Relaxed structures from a DFT study of an O vacancy holding one H in amorphous In-Ga-Zn oxide (In:Ga:Zn = 5:1:6)

They can include metastable forms and reference structures, such as a clean host or a free molecule. Learned potentials proposed many of the starting structures, and made any amorphous part.

A periodic cell (Ga6HIn30O89Zn36, charge +1), relaxed in r2SCAN:
162
Lattice="12.7285 0 0 0 12.7285 0 0 0 12.7285" pbc="T T T"
O 7.344 12.688 0.004
Zn 0.636 1.867 0.119
O 4.385 2.994 0.108
O 5.306 7.131 0.141
O 8.318 3.025 0.175
Ga 12.495 7.248 0.193
In 4.876 5.023 0.294
O 8.062 6.024 0.294
In 7.04 10.58 0.435
O 0.241 5.456 0.501
Zn 11.378 4.372 0.586
O 11.638 2.462 0.698
O 11.808 9.975 0.704
Zn 4.011 1.166 0.919
O 2.887 5.786 1.098
Zn 9.601 6.89 1.07
O 3.413 8.986 1.053
O 9.022 10.364 1.311
In 10.667 11.655 1.282
O 2.112 1.253 1.386
Zn 1.369 12.107 1.477
O 9.737 0.812 1.578
O 5.797 1.505 1.7
Zn 5.173 8.35 1.736
In 8.209 4.418 1.838
O 10.196 5.102 1.934
O 0.308 7.873 1.852
In 7.713 0.709 2.036
O 6.01 4.564 2.12
Zn 1.884 8.974 2.234
O 12.335 12.622 2.212
O 6.48 9.66 2.262
Zn 11.531 9.059 2.43
In 1.321 5.994 2.506
In 11.3 1.652 2.747
O 9.968 7.917 2.687
Zn 8.522 9.32 2.869
O 1.522 10.741 2.893
O 7.982 2.677 3.074
O 0.013 2.968 3.223
In 1.97 2.294 3.252
O 5.116 7.136 3.262
In 5.813 2.789 3.436
O 7.794 11.984 3.443
Ga 6.273 5.809 3.551
O 8.076 5.782 3.58
O 10.845 10.753 3.611
O 2.171 7.672 3.742
O 4.634 12.183 3.744
O 12.346 6.116 3.835
O 1.949 4.515 3.898
In 10.183 6.172 3.974
Zn 12.67 11.553 3.977
O 1.776 0.409 4.247
O 3.83 2.589 4.17
In 6.237 10.785 4.18
In 2.975 11.157 4.3
Zn 9.409 12.158 4.37
Ga 3.878 7.761 4.471
O 10.29 1.183 4.629
Zn 9.145 2.83 4.607
O 4.414 9.502 4.646
O 8.229 9.413 4.773
In 12.653 4.244 4.934
O 5.621 4.627 4.866
Zn 0.542 7.527 4.932
O 6.229 1.423 4.993
O 10.491 4.258 5.03
O 12.681 9.392 5.102
Zn 4.389 0.798 5.154
In 3.486 4.532 5.273
In 10.497 9.654 5.47
O 10.228 7.525 5.746
O 3.705 6.578 5.843
Ga 1.324 0.996 5.944
O 0.667 2.669 6.145
O 12.694 12.34 6.066
Zn 8.228 8.136 6.223
O 6.069 11.269 6.237
O 9.62 11.505 6.228
O 8.131 3.34 6.273
O 2.737 10.88 6.348
O 0.278 5.923 6.386
Ga 6.999 1.826 6.552
O 3.111 0.928 6.699
Zn 4.593 10.138 6.719
In 6.474 4.691 6.787
In 10.865 0.353 6.916
Zn 10.075 3.782 6.909
In 0.722 10.315 6.92
O 7.513 6.522 7.021
O 3.074 4.152 7.266
Zn 2.914 7.523 7.34
In 11.631 7.214 7.378
O 5.757 2.791 7.539
O 11.373 9.405 7.505
In 7.752 11.293 7.463
O 7.961 0.678 7.583
O 1.182 8.392 7.598
Zn 1.327 4.926 7.663
Zn 3.758 2.369 7.844
O 4.515 8.555 7.789
O 7.908 9.257 7.813
O 10.463 2.148 7.878
O 10.366 5.394 7.978
Zn 2.89 12.106 8.096
Zn 6.129 7.487 8.19
H 1.283 11.355 8.383
Zn 8.512 5.778 8.531
O 5.665 5.519 8.567
O 2.197 6.385 8.846
O 10.999 12.039 8.825
O 0.3 3.918 8.982
O 4.427 11.356 9.049
In 8.721 1.867 9.126
Ga 11.184 10.23 9.164
O 8.125 3.87 9.314
In 3.783 5.187 9.311
O 2.326 0.853 9.378
O 11.956 6.98 9.517
O 4.09 3.149 9.616
Zn 6.099 3.407 9.58
Zn 4.621 9.453 9.621
In 11.44 4.924 9.721
In 1.212 8.152 9.725
In 0.839 2.183 9.792
Zn 7.884 9.502 9.838
O 7.522 11.496 9.768
O 6.222 8.309 9.956
O 9.891 9.367 10.131
O 0.016 9.893 10.124
O 8.61 6.521 10.309
O 6.61 1.532 10.387
Zn 10.291 7.52 10.472
In 5.596 12.32 10.505
Zn 11.283 12.726 10.617
O 3.113 8.94 10.711
O 9.689 1.254 10.818
Zn 2.13 12.567 11.045
O 0.214 0.751 11.207
Zn 3.484 2.366 11.214
Zn 8.596 12.315 11.207
O 3.447 5.577 11.337
O 10.553 4.361 11.448
In 8.443 4.614 11.367
O 6.315 4.337 11.474
O 1.634 3.047 11.612
In 6.991 7.329 11.634
O 3.962 0.501 11.74
O 1.067 7.919 11.859
O 5.354 10.705 11.904
O 10.292 11.604 11.882
O 7.976 9.12 11.956
Zn 0.354 10.028 12.001
Zn 9.935 9.607 12.239
In 3.189 7.474 12.266
Zn 3.542 10.342 12.297
In 6.392 2.24 12.365
Zn 1.911 4.779 12.361
O 10.773 7.554 12.391
O 1.825 11.275 12.459
Zn 9.956 1.949 12.59

A periodic cell (Ga6HIn30O89Zn36, charge +1), relaxed in HSE06:
162
Lattice="12.7285 0 0 0 12.7285 0 0 0 12.7285" pbc="T T T"
O 7.362 12.679 0.038
Zn 0.629 1.88 0.112
O 4.395 3.007 0.115
O 5.32 7.129 0.137
O 8.315 3.033 0.177
Ga 12.509 7.231 0.186
In 4.887 5.03 0.288
O 8.054 6.015 0.283
O 0.249 5.447 0.517
In 7.054 10.587 0.452
Zn 11.376 4.367 0.584
O 11.631 2.457 0.701
O 11.78 9.974 0.672
Zn 4.01 1.175 0.917
O 2.892 5.798 1.096
Zn 9.602 6.87 1.058
O 3.417 8.972 1.054
O 9.027 10.37 1.327
In 10.658 11.661 1.264
O 2.104 1.266 1.389
Zn 1.368 12.118 1.508
O 9.742 0.811 1.576
O 5.81 1.514 1.696
Zn 5.183 8.354 1.738
In 8.205 4.423 1.835
O 0.311 7.888 1.833
O 10.185 5.092 1.928
In 7.725 0.718 2.042
O 6.011 4.577 2.12
Zn 1.886 8.991 2.236
O 12.317 12.585 2.234
O 6.481 9.682 2.276
Zn 11.487 9.04 2.378
In 1.324 6.016 2.498
In 11.316 1.628 2.744
O 9.949 7.895 2.676
Zn 8.532 9.331 2.896
O 1.534 10.752 2.926
O 7.972 2.688 3.064
In 1.973 2.325 3.233
O 0.015 2.951 3.222
O 5.138 7.154 3.275
In 5.822 2.804 3.422
O 7.783 12.009 3.458
Ga 6.278 5.813 3.554
O 8.077 5.777 3.573
O 10.826 10.705 3.621
O 2.166 7.679 3.73
O 4.611 12.197 3.744
O 12.345 6.129 3.823
O 1.941 4.536 3.879
In 10.182 6.17 3.967
Zn 12.639 11.467 3.994
O 3.835 2.65 4.118
In 6.205 10.835 4.154
O 1.861 0.471 4.255
In 2.966 11.184 4.332
Zn 9.417 12.14 4.372
Ga 3.872 7.777 4.452
O 10.278 1.184 4.582
Zn 9.143 2.825 4.598
O 4.39 9.52 4.63
O 8.312 9.399 4.805
In 12.649 4.258 4.903
O 5.619 4.65 4.876
Zn 0.539 7.537 4.929
O 6.188 1.46 5.001
O 10.496 4.259 5.013
Zn 4.33 0.863 5.103
O 12.695 9.423 5.138
In 3.48 4.566 5.244
In 10.493 9.636 5.49
O 10.254 7.5 5.748
O 3.683 6.598 5.815
Ga 1.317 1.037 5.923
O 12.704 12.376 6.023
O 0.671 2.712 6.125
O 6.1 11.219 6.217
O 9.635 11.514 6.239
O 8.125 3.335 6.271
Zn 8.245 8.126 6.255
O 0.272 5.927 6.383
O 2.757 10.895 6.371
Ga 6.985 1.832 6.55
O 3.097 0.963 6.698
Zn 4.606 10.11 6.696
In 6.47 4.693 6.788
In 10.902 0.315 6.926
Zn 10.087 3.768 6.887
In 0.744 10.301 6.944
O 7.514 6.509 7.047
O 3.082 4.174 7.227
In 11.622 7.183 7.381
Zn 2.925 7.503 7.35
O 5.768 2.808 7.549
O 11.369 9.363 7.513
In 7.758 11.293 7.453
O 7.91 0.677 7.602
Zn 1.317 4.893 7.649
O 1.207 8.392 7.619
O 10.455 2.11 7.834
Zn 3.771 2.41 7.808
O 4.525 8.545 7.792
O 7.939 9.278 7.824
O 10.368 5.357 7.99
Zn 2.926 12.136 8.075
Zn 6.125 7.468 8.218
H 1.194 11.375 8.353
Zn 8.519 5.744 8.545
O 5.643 5.514 8.556
O 2.196 6.36 8.848
O 11.021 12.01 8.826
O 0.29 3.884 8.984
In 8.745 1.866 9.092
O 4.416 11.357 9.08
Ga 11.198 10.201 9.163
O 8.123 3.839 9.329
In 3.781 5.184 9.32
O 2.294 0.813 9.381
O 11.945 6.951 9.508
O 4.061 3.154 9.604
Zn 6.09 3.372 9.592
Zn 4.614 9.445 9.616
In 11.449 4.906 9.72
In 1.214 8.128 9.725
In 0.87 2.18 9.808
Zn 7.89 9.517 9.842
O 7.508 11.502 9.773
O 6.234 8.313 9.969
O 9.903 9.359 10.146
O 0.021 9.857 10.128
O 8.604 6.508 10.316
O 6.559 1.514 10.434
Zn 10.29 7.509 10.485
In 5.581 12.311 10.526
Zn 11.272 0.002 10.608
O 3.12 8.925 10.725
O 9.674 1.265 10.797
Zn 2.118 12.563 11.065
O 0.201 0.769 11.205
Zn 3.503 2.371 11.22
Zn 8.575 12.337 11.208
O 3.461 5.582 11.34
O 10.547 4.369 11.436
In 8.437 4.608 11.368
O 6.317 4.325 11.477
O 1.645 3.051 11.612
In 7.005 7.342 11.64
O 3.939 0.505 11.751
O 1.081 7.881 11.845
O 5.359 10.736 11.949
O 10.278 11.63 11.884
O 7.976 9.126 11.976
Zn 0.369 10.015 12
Zn 9.937 9.625 12.23
In 3.201 7.469 12.271
Zn 3.546 10.332 12.308
In 6.394 2.252 12.384
Zn 1.924 4.783 12.365
O 10.789 7.527 12.394
O 1.821 11.268 12.484
Zn 9.947 1.944 12.587

A periodic cell (Ga6HIn30O89Zn36, charge +1), relaxed in r2SCAN:
162
Lattice="12.7285 0 0 0 12.7285 0 0 0 12.7285" pbc="T T T"
O 7.318 12.657 0.043
O 4.398 3.043 0.088
O 8.312 3.043 0.198
O 5.328 7.184 0.185
Ga 12.522 7.25 0.175
In 4.881 5.071 0.304
O 8.098 6.031 0.328
In 7.003 10.549 0.439
O 0.258 5.474 0.534
Zn 11.392 4.383 0.647
O 11.572 2.435 0.748
O 11.775 9.952 0.676
Zn 4.001 1.246 0.98
O 2.929 5.919 1.077
Zn 9.628 6.876 1.095
O 3.392 9.061 1.071
O 8.972 10.309 1.291
In 10.602 11.602 1.268
O 9.706 0.758 1.64
Zn 1.365 12.181 1.556
O 2.251 1.153 1.686
O 5.812 1.585 1.728
O 0.352 7.93 1.819
Zn 5.131 8.368 1.763
In 8.179 4.445 1.865
O 10.186 5.084 1.978
In 7.664 0.711 2.077
O 5.985 4.639 2.162
Zn 11.467 8.937 2.343
Zn 1.902 9.076 2.297
O 6.402 9.708 2.29
O 12.271 12.484 2.281
In 1.359 6.07 2.462
O 9.908 7.891 2.722
In 11.302 1.539 2.802
Zn 8.477 9.343 2.894
O 1.558 10.822 3.049
O 8.006 2.703 3.08
In 1.957 2.25 3.422
O 12.692 2.827 3.405
O 5.161 7.274 3.383
O 7.699 11.946 3.449
In 5.819 2.861 3.467
O 8.047 5.774 3.634
Ga 6.239 5.862 3.613
O 10.601 10.619 3.578
O 2.003 4.532 3.693
O 2.155 7.721 3.743
O 12.316 6.15 3.77
Zn 12.479 11.124 3.827
O 4.548 12.216 3.865
In 10.14 6.154 4.007
In 6.125 10.767 4.208
O 3.869 2.577 4.254
Zn 9.306 12.107 4.382
Ga 3.827 7.817 4.532
Zn 9.178 2.862 4.597
In 2.85 11.375 4.584
O 10.217 1.12 4.713
O 1.617 0.548 4.814
In 12.679 4.355 4.843
O 8.085 9.335 4.782
O 4.227 9.592 4.838
O 5.58 4.659 4.905
Zn 0.555 7.457 4.934
O 6.384 1.482 4.994
O 12.553 9.269 4.975
O 10.546 4.254 5.072
Zn 4.584 0.852 5.233
In 3.367 4.482 5.298
In 10.355 9.565 5.466
H 0.32 12.556 5.538
O 3.607 6.558 5.82
O 10.158 7.461 5.795
O 1.384 3.261 5.944
O 12.34 11.925 5.856
Zn 8.117 8.099 6.241
O 9.48 11.39 6.229
O 8.217 3.401 6.278
O 5.996 11.311 6.267
Ga 1.64 1.491 6.441
O 0.323 5.968 6.379
Ga 7.16 1.863 6.557
O 2.537 11.025 6.673
O 3.484 1.076 6.836
In 6.445 4.708 6.809
Zn 4.603 10.113 6.849
In 0.597 10.16 6.772
In 10.64 0.296 6.896
Zn 10.113 3.756 6.954
O 7.543 6.48 7.079
O 3.347 4.259 7.388
In 11.59 7.113 7.397
Zn 2.941 7.461 7.377
O 11.383 9.343 7.474
In 7.653 11.278 7.527
O 8.124 0.663 7.557
O 5.991 2.797 7.641
Zn 1.413 4.809 7.622
O 1.253 8.433 7.605
O 7.826 9.229 7.84
O 10.528 2.113 7.929
O 4.523 8.507 7.85
Zn 4.059 2.493 7.975
O 10.449 5.324 8.06
Zn 3.243 12.245 8.129
Zn 6.163 7.464 8.259
Zn 8.578 5.73 8.565
O 5.732 5.501 8.663
O 11.035 11.987 8.757
In 0.604 1.622 8.897
O 0.45 3.737 8.941
O 2.175 6.369 8.86
O 4.672 11.304 9.004
Ga 11.201 10.184 9.143
In 8.706 1.865 9.193
O 2.448 0.674 9.449
O 8.22 3.874 9.393
In 3.798 5.204 9.362
O 12.015 6.938 9.529
Zn 6.196 3.569 9.678
In 11.68 4.807 9.743
In 1.238 8.15 9.717
Zn 4.676 9.442 9.712
O 4.235 3.181 9.752
O 7.552 11.489 9.786
Zn 7.901 9.475 9.865
O 6.231 8.277 10.01
O 0.102 9.979 10.032
O 9.938 9.299 10.114
O 8.634 6.519 10.331
O 6.685 1.538 10.425
Zn 10.344 7.434 10.477
In 5.618 12.349 10.583
Zn 11.208 12.686 10.579
O 3.1 9.013 10.728
O 0.138 0.847 10.851
O 9.682 1.24 10.873
Zn 2.067 12.639 11.131
Zn 3.369 2.335 11.203
Zn 8.564 12.317 11.256
In 8.557 4.63 11.414
O 3.484 5.659 11.353
O 6.394 4.446 11.537
O 10.669 4.414 11.469
O 1.681 3.113 11.697
In 7.009 7.285 11.661
O 3.997 0.515 11.813
O 1.054 7.981 11.841
O 7.969 9.114 11.934
O 5.327 10.678 11.893
O 10.273 11.569 11.866
Zn 0.344 10.041 11.967
Zn 9.916 9.56 12.214
Zn 0.274 2.117 12.322
In 3.205 7.547 12.274
Zn 3.499 10.437 12.335
In 6.362 2.306 12.37
Zn 1.988 4.787 12.43
O 10.785 7.538 12.408
O 1.75 11.341 12.513
Zn 9.878 1.904 12.67

A periodic cell (Ga6HIn30O89Zn36, charge +1), relaxed in HSE06:
162
Lattice="12.7285 0 0 0 12.7285 0 0 0 12.7285" pbc="T T T"
O 4.416 3.051 0.097
O 7.342 12.657 0.08
O 8.308 3.053 0.203
O 5.341 7.177 0.182
Ga 12.532 7.245 0.176
In 4.891 5.073 0.297
O 8.089 6.026 0.323
O 0.261 5.474 0.546
In 7.02 10.565 0.462
Zn 11.386 4.387 0.641
O 11.752 9.95 0.649
O 11.563 2.44 0.731
Zn 4.01 1.25 0.977
O 2.934 5.92 1.076
Zn 9.629 6.861 1.088
O 3.397 9.044 1.072
O 8.977 10.322 1.314
In 10.599 11.609 1.255
O 9.714 0.762 1.645
Zn 1.377 12.181 1.562
O 2.281 1.138 1.729
O 5.827 1.593 1.733
O 0.348 7.936 1.814
Zn 5.142 8.368 1.767
In 8.175 4.449 1.867
O 10.173 5.078 1.975
In 7.678 0.728 2.087
O 5.986 4.642 2.164
Zn 11.446 8.939 2.316
Zn 1.904 9.073 2.298
O 6.405 9.726 2.308
O 12.268 12.477 2.259
In 1.362 6.072 2.454
O 9.905 7.876 2.714
In 11.32 1.529 2.785
Zn 8.487 9.34 2.912
O 7.998 2.713 3.08
O 1.561 10.82 3.058
In 1.954 2.257 3.426
O 12.696 2.819 3.396
O 5.175 7.278 3.39
In 5.818 2.871 3.46
O 7.691 11.979 3.467
O 8.048 5.775 3.627
Ga 6.241 5.86 3.613
O 10.624 10.61 3.583
O 1.994 4.542 3.692
O 2.155 7.709 3.729
O 12.314 6.139 3.758
Zn 12.484 11.135 3.83
O 4.521 12.229 3.886
In 10.139 6.151 4
O 3.861 2.615 4.237
In 6.101 10.819 4.186
Zn 9.32 12.094 4.382
Ga 3.824 7.817 4.516
Zn 9.182 2.847 4.595
In 2.837 11.377 4.588
O 10.236 1.117 4.682
O 1.615 0.56 4.819
In 12.673 4.354 4.822
O 8.187 9.328 4.81
O 4.211 9.594 4.815
O 5.575 4.675 4.911
Zn 0.546 7.446 4.918
O 6.352 1.511 4.998
O 12.56 9.262 4.992
O 10.551 4.254 5.06
Zn 4.542 0.904 5.214
In 3.355 4.501 5.29
In 10.365 9.557 5.466
H 0.353 12.544 5.549
O 3.588 6.568 5.804
O 10.177 7.445 5.794
O 1.361 3.275 5.935
O 12.373 11.919 5.865
O 6.025 11.254 6.25
O 9.507 11.406 6.239
O 8.205 3.397 6.271
Zn 8.146 8.094 6.275
Ga 1.624 1.51 6.438
O 0.307 5.978 6.38
Ga 7.138 1.873 6.557
O 2.532 11.025 6.657
O 3.464 1.092 6.835
In 6.439 4.716 6.805
In 0.607 10.136 6.768
Zn 4.603 10.085 6.812
In 10.69 0.274 6.89
Zn 10.104 3.746 6.938
O 7.537 6.473 7.101
O 3.325 4.273 7.372
In 11.566 7.088 7.393
Zn 2.953 7.452 7.386
O 11.399 9.319 7.474
In 7.667 11.277 7.516
O 8.049 0.662 7.577
O 5.983 2.822 7.636
Zn 1.391 4.802 7.621
O 1.302 8.465 7.643
O 4.539 8.502 7.848
O 10.487 2.077 7.893
O 7.865 9.25 7.851
Zn 4.052 2.519 7.958
O 10.437 5.302 8.062
Zn 3.244 12.245 8.121
Zn 6.16 7.447 8.288
Zn 8.572 5.706 8.582
O 5.705 5.497 8.652
O 11.06 11.962 8.747
In 0.621 1.617 8.895
O 0.425 3.728 8.949
O 2.175 6.363 8.867
O 4.661 11.311 9.024
Ga 11.214 10.161 9.139
In 8.695 1.855 9.173
O 2.435 0.657 9.442
O 8.21 3.852 9.407
In 3.786 5.2 9.364
O 11.998 6.921 9.512
O 4.22 3.191 9.743
Zn 6.184 3.56 9.683
In 11.664 4.804 9.736
In 1.237 8.137 9.722
Zn 4.669 9.436 9.694
O 7.544 11.497 9.788
Zn 7.906 9.494 9.871
O 6.244 8.287 10.023
O 0.1 9.949 10.04
O 9.948 9.298 10.123
O 8.626 6.512 10.341
O 6.661 1.522 10.458
Zn 10.341 7.432 10.491
In 5.607 12.344 10.59
Zn 11.187 12.692 10.556
O 3.117 8.996 10.745
O 0.121 0.853 10.825
O 9.664 1.25 10.854
Zn 2.074 12.64 11.133
Zn 3.383 2.351 11.213
Zn 8.545 12.334 11.259
In 8.545 4.63 11.418
O 3.494 5.658 11.356
O 6.395 4.429 11.541
O 10.656 4.426 11.454
O 1.69 3.108 11.722
In 7.023 7.309 11.673
O 3.985 0.524 11.812
O 1.065 7.956 11.834
O 5.342 10.718 11.938
O 10.263 11.595 11.871
O 7.974 9.128 11.957
Zn 0.359 10.034 11.97
Zn 9.924 9.58 12.208
Zn 0.245 2.131 12.276
In 3.215 7.536 12.278
Zn 3.511 10.416 12.339
In 6.368 2.314 12.381
Zn 1.99 4.79 12.434
O 10.798 7.521 12.414
O 1.758 11.336 12.514
Zn 9.864 1.901 12.665

A periodic cell (Ga6HIn30O89Zn36, charge +1), relaxed in r2SCAN:
162
Lattice="12.7285 0 0 0 12.7285 0 0 0 12.7285" pbc="T T T"
O 7.321 12.615 0.007
O 4.39 3.053 0.075
O 8.319 3.052 0.182
O 5.315 7.195 0.199
Ga 12.508 7.313 0.215
In 4.856 5.083 0.298
O 8.141 6.052 0.333
In 7.001 10.531 0.447
O 0.248 5.513 0.514
Zn 11.388 4.426 0.62
O 11.562 2.481 0.691
O 11.873 9.949 0.817
Zn 4.032 1.226 0.939
O 2.927 5.923 1.07
Zn 9.655 6.928 1.138
O 3.377 9.083 1.091
O 8.981 10.302 1.3
In 10.65 11.562 1.358
Zn 1.358 12.172 1.533
O 9.722 0.75 1.582
O 2.277 1.141 1.615
O 5.836 1.593 1.688
Zn 5.112 8.382 1.774
In 8.186 4.468 1.852
O 0.378 7.901 1.861
In 7.689 0.717 2.021
O 10.192 5.101 1.979
O 5.986 4.656 2.146
Zn 1.874 9.094 2.314
O 6.409 9.707 2.305
O 12.307 12.609 2.266
In 1.361 6.063 2.456
Zn 11.649 9.028 2.634
In 11.275 1.637 2.727
O 10 7.938 2.758
Zn 8.497 9.301 2.871
O 8.018 2.714 3.056
O 1.484 10.833 3.067
In 1.985 2.273 3.325
O 12.723 2.872 3.318
In 5.842 2.867 3.441
O 5.162 7.309 3.408
O 7.751 11.988 3.427
O 8.042 5.816 3.602
Ga 6.232 5.881 3.596
O 10.702 10.766 3.598
O 2.03 4.541 3.684
O 12.318 6.096 3.761
O 2.16 7.739 3.774
O 4.61 12.209 3.828
In 10.142 6.157 4.002
Zn 12.526 11.644 4.006
O 3.884 2.601 4.204
In 6.205 10.811 4.191
Zn 9.346 12.175 4.382
In 2.91 11.333 4.463
Zn 9.169 2.845 4.595
Ga 3.825 7.837 4.561
O 1.723 0.561 4.662
O 10.279 1.162 4.657
In 12.659 4.318 4.823
O 8.101 9.342 4.764
O 5.585 4.671 4.885
O 12.402 9.076 4.88
O 4.218 9.612 4.946
O 6.358 1.482 4.975
Zn 0.573 7.361 4.95
O 10.534 4.246 5.072
Zn 4.529 0.89 5.174
In 3.379 4.487 5.28
In 10.306 9.581 5.405
O 3.625 6.56 5.835
O 10.062 7.44 5.785
O 1.346 3.248 5.928
O 12.37 11.831 5.955
O 6.102 11.334 6.247
O 9.482 11.42 6.227
Ga 1.542 1.452 6.302
O 8.199 3.378 6.275
Zn 8.113 8.094 6.254
O 0.279 5.969 6.401
H 1.685 11.979 6.501
Ga 7.113 1.854 6.553
O 2.293 11.222 6.595
In 0.403 10.023 6.66
O 3.428 1.06 6.796
In 6.437 4.703 6.792
In 10.821 0.216 6.888
Zn 10.11 3.678 6.94
Zn 5.012 9.97 6.888
O 7.534 6.467 7.099
O 3.308 4.265 7.366
In 11.456 7.036 7.373
Zn 2.957 7.479 7.379
O 11.288 9.231 7.494
O 8.029 0.681 7.599
O 5.928 2.806 7.603
Zn 1.392 4.818 7.603
O 1.369 8.563 7.627
In 7.746 11.312 7.562
O 7.746 9.244 7.824
O 10.539 2.035 7.901
Zn 3.996 2.496 7.939
O 4.562 8.482 7.881
O 10.426 5.244 8.062
Zn 3.419 12.294 8.146
Zn 6.177 7.4 8.318
Zn 8.564 5.67 8.567
O 5.709 5.466 8.662
In 0.615 1.599 8.839
O 2.157 6.389 8.842
O 10.97 11.919 8.789
O 0.456 3.712 8.914
O 4.772 11.286 8.98
In 8.73 1.825 9.192
Ga 11.166 10.123 9.154
O 2.449 0.65 9.402
O 8.207 3.833 9.395
In 3.766 5.198 9.354
O 11.991 6.918 9.499
Zn 6.177 3.543 9.65
O 4.206 3.175 9.727
In 11.704 4.79 9.737
In 1.213 8.164 9.713
Zn 4.688 9.438 9.753
O 7.598 11.476 9.817
Zn 7.888 9.454 9.876
O 6.234 8.26 10.037
O 9.894 9.262 10.127
O 0.047 9.946 10.072
O 8.619 6.505 10.316
O 6.682 1.557 10.426
Zn 10.338 7.407 10.49
In 5.681 12.347 10.615
Zn 11.251 12.627 10.591
O 3.094 9.024 10.731
O 0.155 0.847 10.812
O 9.709 1.186 10.864
Zn 2.075 12.644 11.101
Zn 3.359 2.347 11.2
O 3.468 5.679 11.342
Zn 8.641 12.248 11.291
O 10.665 4.435 11.448
In 8.554 4.633 11.403
O 6.387 4.478 11.529
O 1.673 3.139 11.677
In 7.009 7.268 11.687
O 4.009 0.516 11.771
O 1.047 7.988 11.846
O 5.32 10.66 11.889
O 10.351 11.516 11.916
O 7.96 9.098 11.96
Zn 0.301 10.058 12.002
Zn 0.268 2.123 12.277
In 6.359 2.354 12.349
In 3.186 7.564 12.283
Zn 9.914 9.539 12.263
Zn 3.484 10.443 12.329
Zn 1.955 4.822 12.404
O 10.778 7.588 12.414
O 1.746 11.354 12.487
Zn 9.88 1.901 12.63

A periodic cell (Ga6HIn30O89Zn36, charge +1), relaxed in HSE06:
162
Lattice="12.7285 0 0 0 12.7285 0 0 0 12.7285" pbc="T T T"
O 7.345 12.631 0.049
O 4.409 3.058 0.08
O 8.313 3.059 0.189
O 5.331 7.186 0.203
Ga 12.521 7.29 0.203
In 4.871 5.081 0.289
O 8.123 6.041 0.325
O 0.255 5.502 0.529
In 7.02 10.558 0.467
Zn 11.383 4.421 0.618
O 11.563 2.477 0.678
O 11.808 9.94 0.746
Zn 4.041 1.231 0.936
O 2.932 5.919 1.069
Zn 9.651 6.898 1.121
O 3.384 9.064 1.092
O 8.984 10.324 1.325
In 10.637 11.585 1.324
Zn 1.373 12.18 1.548
O 9.732 0.764 1.584
O 2.303 1.134 1.654
O 5.848 1.602 1.697
O 0.363 7.914 1.846
Zn 5.127 8.386 1.779
In 8.177 4.47 1.853
In 7.706 0.745 2.034
O 10.177 5.089 1.974
O 5.982 4.662 2.151
Zn 1.875 9.087 2.31
O 6.406 9.737 2.32
O 12.298 12.572 2.256
In 1.363 6.066 2.447
Zn 11.575 9.018 2.528
In 11.308 1.614 2.714
O 9.973 7.911 2.743
Zn 8.505 9.31 2.891
O 8.005 2.728 3.057
O 1.498 10.828 3.074
In 1.988 2.281 3.332
O 0.005 2.862 3.309
In 5.839 2.879 3.436
O 5.175 7.32 3.419
O 7.757 12.03 3.445
O 8.04 5.814 3.595
Ga 6.233 5.883 3.598
O 10.714 10.717 3.591
O 2.015 4.555 3.691
O 12.312 6.092 3.746
O 2.155 7.721 3.745
O 4.586 12.213 3.854
In 10.137 6.149 3.994
Zn 12.516 11.563 3.998
O 3.879 2.646 4.189
In 6.202 10.87 4.169
Zn 9.373 12.16 4.383
Ga 3.81 7.835 4.541
In 2.897 11.336 4.478
O 10.294 1.162 4.606
Zn 9.178 2.832 4.586
O 1.755 0.588 4.677
In 12.657 4.32 4.799
O 8.172 9.341 4.788
O 5.581 4.695 4.897
Zn 0.555 7.364 4.926
O 12.432 9.092 4.948
O 4.173 9.608 4.942
O 6.325 1.51 4.979
O 10.542 4.245 5.059
Zn 4.488 0.934 5.157
In 3.371 4.513 5.273
In 10.333 9.568 5.413
O 3.59 6.575 5.818
O 10.083 7.426 5.781
O 1.31 3.262 5.934
O 12.397 11.818 5.959
O 6.13 11.277 6.227
O 9.514 11.427 6.234
Ga 1.547 1.473 6.308
O 8.195 3.37 6.264
Zn 8.142 8.093 6.28
O 0.271 5.988 6.401
Ga 7.097 1.864 6.547
H 1.637 11.978 6.466
O 2.273 11.252 6.587
In 0.412 10.015 6.707
O 3.425 1.082 6.805
In 6.441 4.712 6.79
Zn 5.007 9.925 6.831
In 10.868 0.184 6.904
Zn 10.109 3.664 6.923
O 7.54 6.459 7.117
O 3.293 4.282 7.347
In 11.443 7.011 7.371
Zn 2.967 7.477 7.388
O 11.304 9.202 7.515
In 7.758 11.306 7.545
O 7.96 0.674 7.613
O 5.935 2.833 7.601
Zn 1.37 4.804 7.597
O 1.445 8.633 7.693
O 7.79 9.258 7.836
O 10.5 1.996 7.862
Zn 4.004 2.528 7.922
O 4.59 8.466 7.879
O 10.42 5.222 8.06
Zn 3.39 12.298 8.141
Zn 6.191 7.388 8.35
Zn 8.566 5.646 8.583
O 5.69 5.466 8.651
In 0.637 1.6 8.844
O 2.158 6.385 8.846
O 10.995 11.888 8.788
O 0.433 3.706 8.926
O 4.74 11.296 8.999
In 8.718 1.819 9.165
Ga 11.173 10.096 9.169
O 2.442 0.65 9.411
O 8.203 3.813 9.406
In 3.76 5.202 9.352
O 11.976 6.897 9.489
O 4.195 3.193 9.716
Zn 6.169 3.539 9.657
In 11.685 4.785 9.732
In 1.22 8.149 9.724
Zn 4.678 9.432 9.723
O 7.584 11.485 9.812
Zn 7.894 9.478 9.887
O 6.249 8.277 10.054
O 0.047 9.913 10.083
O 9.9 9.257 10.152
O 8.609 6.495 10.326
O 6.655 1.537 10.453
Zn 10.332 7.398 10.502
In 5.658 12.342 10.609
Zn 11.225 12.643 10.571
O 0.14 0.85 10.792
O 9.689 1.208 10.841
O 3.118 9.009 10.755
Zn 2.077 12.645 11.113
Zn 3.378 2.359 11.2
O 3.483 5.68 11.342
Zn 8.61 12.282 11.286
O 10.651 4.439 11.437
In 8.541 4.628 11.406
O 6.389 4.453 11.533
O 1.687 3.133 11.693
In 7.024 7.296 11.702
O 3.996 0.523 11.773
O 1.065 7.959 11.843
O 5.339 10.707 11.933
O 10.322 11.555 11.91
O 7.967 9.112 11.994
Zn 0.332 10.047 12.001
Zn 0.249 2.138 12.236
In 3.205 7.551 12.29
Zn 9.929 9.557 12.261
Zn 3.503 10.424 12.337
In 6.366 2.349 12.359
Zn 1.968 4.818 12.407
O 10.792 7.55 12.417
O 1.756 11.346 12.499
Zn 9.87 1.905 12.624
